Relaxed surfaces of Hf4C8Nb8Se8K (P3m1)

Miller indices refer to the conventional cell with roughly a = 6.7 Å, c = 13.7 Å. A slab's termination, or an adsorbate's site, needn't be the most stable one. Unless it was free, the lattice is the bulk crystal's, which may come from another functional.

A (0001) slab (16 C, 8 Hf, 2 K, 16 Nb and 16 Se atoms), relaxed in r2SCAN with the first 40 atoms held:
58
Lattice="6.6863 0 0 0 11.581 0 0 0 29.4679" pbc="T T F"
Nb 1.664 0.961 12.281
Nb 5.022 0.961 12.281
Nb 0 3.86 12.283
Nb 3.343 3.869 12.281
Nb 1.679 6.751 12.281
Nb 5.007 6.751 12.281
Nb 0 9.66 12.281
Nb 3.343 9.651 12.283
C 0 1.931 13.369
C 3.343 1.93 13.364
C 1.671 4.825 13.369
C 5.015 4.825 13.369
C 0 7.721 13.364
C 3.343 7.721 13.369
C 1.672 10.616 13.369
C 5.014 10.616 13.369
Hf 0 0 14.727
Hf 3.343 0 14.723
Hf 1.672 2.895 14.723
Hf 5.015 2.895 14.723
Hf 0 5.791 14.723
Hf 3.343 5.791 14.727
Hf 1.671 8.686 14.723
Hf 5.015 8.686 14.723
C 1.673 0.966 16.08
C 5.013 0.966 16.08
C 0 3.86 16.083
C 3.343 3.859 16.08
C 1.67 6.757 16.08
C 5.016 6.757 16.08
C 0 9.649 16.08
C 3.343 9.651 16.083
Nb 0 1.928 17.167
Nb 3.343 1.93 17.167
Nb 1.674 4.827 17.167
Nb 5.013 4.827 17.167
Nb 0 7.721 17.167
Nb 3.343 7.718 17.167
Nb 1.669 10.617 17.167
Nb 5.017 10.617 17.167
K 3.343 9.658 8.071
Se 0 0.001 10.481
Se 3.343 0.027 10.498
Se 1.67 2.899 10.496
Se 5.017 2.899 10.496
Se 0 5.781 10.496
Se 3.343 5.787 10.487
Se 1.653 8.671 10.497
Se 5.033 8.671 10.497
Se 1.69 2.882 18.953
Se 4.997 2.882 18.953
Se 0 5.82 18.952
Se 3.343 5.795 18.962
Se 1.674 8.691 18.954
Se 5.013 8.691 18.954
Se 0 11.578 18.958
Se 3.343 11.573 18.954
K 0 3.872 21.373

A (0001) slab (8 C, 4 Hf, 1 K, 8 Nb and 8 Se atoms), relaxed in r2SCAN with the first 12 atoms held:
29
Lattice="6.6863 0 0 -3.3432 5.7905 0 0 0 26.759" pbc="T T F"
Hf 0 0 12.018
Hf 3.343 0 12.014
Hf -1.672 2.895 12.014
Hf 1.672 2.895 12.014
C 1.673 0.966 13.372
C 5.013 0.966 13.372
C 0 3.86 13.374
C 3.343 3.859 13.372
Nb 0 1.928 14.458
Nb 3.343 1.93 14.458
Nb -1.674 4.827 14.458
Nb 1.674 4.827 14.458
Se 0 0 7.778
Se 3.343 0 7.779
Se -1.672 2.895 7.779
Se 1.672 2.895 7.779
Nb 1.671 0.965 9.563
Nb 5.016 0.965 9.563
Nb 0 3.86 9.562
Nb 3.343 3.861 9.563
C 0 1.931 10.649
C 3.343 1.93 10.649
C -1.671 4.825 10.649
C 1.671 4.825 10.649
Se 3.343 0.021 16.247
Se 1.69 2.885 16.247
Se 4.996 2.885 16.247
Se 0 0 16.263
K 0 3.86 18.635
